Relaxed structures from a DFT study of these cases:
- the reaction Sn* + F* + H(Me2amd)(g) → Sn(Me2amd)* + HF(g) (Me2amd = N,N'-dimethylacetamidinate) at a top Sn atom (originally bonded to 6 F) on SnF4(001)
- the reaction Sn(Me2amd)* + 3 F* → Sn vacancy + SnF3(Me2amd)(g) (Me2amd = N,N'-dimethylacetamidinate) at a top Sn atom (originally bonded to 6 F) on SnF4(001)
- the reaction Sn* + 4 F* → Sn vacancy + SnF4(g) at a top Sn atom (originally bonded to 6 F) on SnF4(001)
- the reaction Sn* + 4 F* + H(Me2amd)(g) → Sn vacancy + SnF3(Me2amd)(g) + HF(g) (Me2amd = N,N'-dimethylacetamidinate) at a top Sn atom (originally bonded to 6 F) on SnF4(001)
- the etch reaction SnF4(s) + H(Me2amd)(g) → SnF3(Me2amd)(g) + HF(g) (Me2amd = N,N'-dimethylacetamidinate) of bulk SnF4 (I4/mmm)
- a top Sn atom (originally bonded to 6 F) carrying 1 Me2amd (the surface has 1 F fewer; Me2amd = N,N'-dimethylacetamidinate) on SnF4(001)

They can include metastable forms and reference structures, such as a clean host or a free molecule. Learned potentials proposed many of the starting structures, and made any amorphous part.

A slab (C4F119H9N2Sn30), relaxed in r2SCAN+rVV10 with the first 40 atoms held:
164
Lattice="12.8433 0 0 0.0001 12.8432 0 0 0 30" pbc="T T F"
F 6.421 -0.001 6
F 2.568 1.284 6
F 11.558 2.568 6
F 7.705 3.852 6
F 3.853 5.136 6
F 0 6.421 6
F 8.99 7.705 6
F 5.137 8.99 6
F 1.284 10.274 6
F 10.274 11.558 6
Sn 6.421 -0.001 7.871
F 4.495 0.642 7.851
F 10.916 0.641 7.852
Sn 2.568 1.284 7.872
F 0.641 1.926 7.852
F 7.064 1.926 7.851
Sn 11.558 2.568 7.872
F 3.21 3.21 7.852
F 9.632 3.211 7.852
Sn 7.705 3.852 7.872
F 5.779 4.495 7.852
F 12.201 4.494 7.852
Sn 3.852 5.137 7.872
F 1.926 5.779 7.852
F 8.348 5.779 7.852
Sn -0.001 6.421 7.871
F 4.495 7.063 7.851
F 10.916 7.063 7.852
Sn 8.99 7.705 7.872
F 0.642 8.347 7.852
F 7.063 8.348 7.852
Sn 5.137 8.989 7.872
F 3.21 9.632 7.852
F 9.633 9.632 7.852
Sn 1.284 10.274 7.872
F 5.779 10.916 7.852
F 12.201 10.916 7.852
Sn 10.274 11.558 7.872
F 1.927 12.2 7.852
F 8.348 12.2 7.852
F 0 -0.001 9.796
F 6.421 0 9.761
F 2.573 1.282 9.762
F 8.969 1.276 9.834
F 5.149 2.547 9.848
F 11.555 2.569 9.761
F 1.286 3.849 9.804
F 7.704 3.849 9.762
F 3.854 5.132 9.761
F 10.275 5.142 9.8
F -0.001 6.421 9.761
F 6.421 6.421 9.806
F 2.567 7.7 9.8
F 8.988 7.711 9.761
F 5.138 8.993 9.761
F 11.557 8.993 9.804
F 1.287 10.274 9.761
F 7.694 10.295 9.848
F 3.873 11.566 9.834
F 10.269 11.56 9.762
Sn 0 -0.001 11.686
F 10.92 0.637 11.683
Sn 8.993 1.287 11.723
F 0.635 1.929 11.69
Sn 5.14 2.563 11.738
F 3.21 3.203 11.699
F 9.631 3.219 11.686
Sn 1.286 3.85 11.694
F 5.786 4.492 11.701
F 12.204 4.5 11.692
Sn 10.276 5.14 11.689
F 1.923 5.777 11.689
F 8.352 5.792 11.691
Sn 6.421 6.421 11.696
F 4.49 7.051 11.691
F 10.919 7.065 11.689
Sn 2.567 7.702 11.689
F 0.638 8.342 11.692
F 7.057 8.35 11.701
Sn 11.557 8.992 11.693
F 3.211 9.623 11.686
F 9.633 9.639 11.699
Sn 7.703 10.279 11.738
F 12.208 10.913 11.69
Sn 3.849 11.555 11.724
F 1.923 12.205 11.683
F 4.521 0.628 11.768
F 7.059 1.9 11.769
F 5.784 10.942 11.769
F 8.321 12.214 11.768
F -0.001 0 13.577
F 2.536 1.297 13.615
F 9.074 1.328 13.606
F 5.121 2.604 13.626
F 11.581 2.592 13.621
F 1.29 3.868 13.585
F 7.723 3.896 13.615
F 3.845 5.13 13.613
F 10.285 5.152 13.581
F 0 6.421 13.639
F 6.421 6.421 13.587
F 2.557 7.69 13.581
F 8.998 7.713 13.614
F 5.12 8.949 13.616
F 11.553 8.974 13.585
F 7.722 10.237 13.626
F 1.262 10.251 13.622
F 3.769 11.514 13.607
F 10.304 11.545 13.615
F 6.421 12.842 14.054
F 11.001 0.635 15.546
Sn 2.56 1.263 15.506
F 0.656 1.967 15.542
Sn 11.57 2.575 15.51
Sn 7.727 3.859 15.505
Sn 3.854 5.123 15.5
F 8.345 5.802 15.539
Sn -0.001 6.421 15.525
F 4.497 7.04 15.538
Sn 8.988 7.719 15.5
Sn 5.115 8.983 15.506
Sn 1.272 10.267 15.51
F 12.186 10.875 15.54
Sn 10.282 11.579 15.505
F 1.838 12.208 15.549
F 4.393 0.523 15.567
F 7.203 1.952 15.571
F 3.222 3.195 15.561
F 9.674 3.278 15.554
F 5.787 4.49 15.556
F 12.217 4.498 15.565
F 1.932 5.777 15.566
F 10.91 7.065 15.566
F 0.626 8.343 15.563
F 7.055 8.352 15.556
F 3.169 9.568 15.555
F 9.621 9.647 15.562
F 5.644 10.89 15.578
F 8.446 12.314 15.57
Sn 6.42 0.001 15.968
F 2.503 1.285 17.392
F 11.553 2.562 17.388
F 7.744 3.934 17.39
F 3.87 5.1 17.381
F -0.001 6.422 17.402
F 8.972 7.743 17.382
F 5.097 8.906 17.391
F 1.287 10.279 17.388
F 10.342 11.559 17.391
H 5.003 2.804 17.472
H 7.83 10.049 17.453
N 5.927 0.981 17.804
N 6.913 11.868 17.812
C 5.329 2.194 18.31
C 7.515 10.648 18.302
C 6.42 0.005 18.549
H 4.444 1.981 18.913
H 6.046 2.787 18.88
H 6.801 10.048 18.869
H 8.407 10.852 18.896
C 6.405 0.033 20.033
H 5.372 0.087 20.383
H 6.914 0.931 20.386
H 6.883 11.998 20.457

A molecule (C4F3H9N2Sn), relaxed in r2SCAN+rVV10:
19
C4F3H9N2Sn
Sn 1.971 -0.439 -0.705
F 2.808 1.07 -1.524
F 1.973 -1.923 -1.908
F 3.422 -0.977 0.43
N 0.593 -0.309 0.897
C 0.537 -0.526 2.321
C -0.421 0.096 0.129
C -1.773 0.383 0.677
N -0.067 0.201 -1.136
C -0.919 0.624 -2.22
H 1.525 -0.833 2.655
H -0.173 -1.315 2.587
H 0.264 0.386 2.862
H -1.705 1.157 1.444
H -2.463 0.708 -0.097
H -2.172 -0.51 1.16
H -1.296 1.64 -2.073
H -1.768 -0.052 -2.361
H -0.334 0.618 -3.137
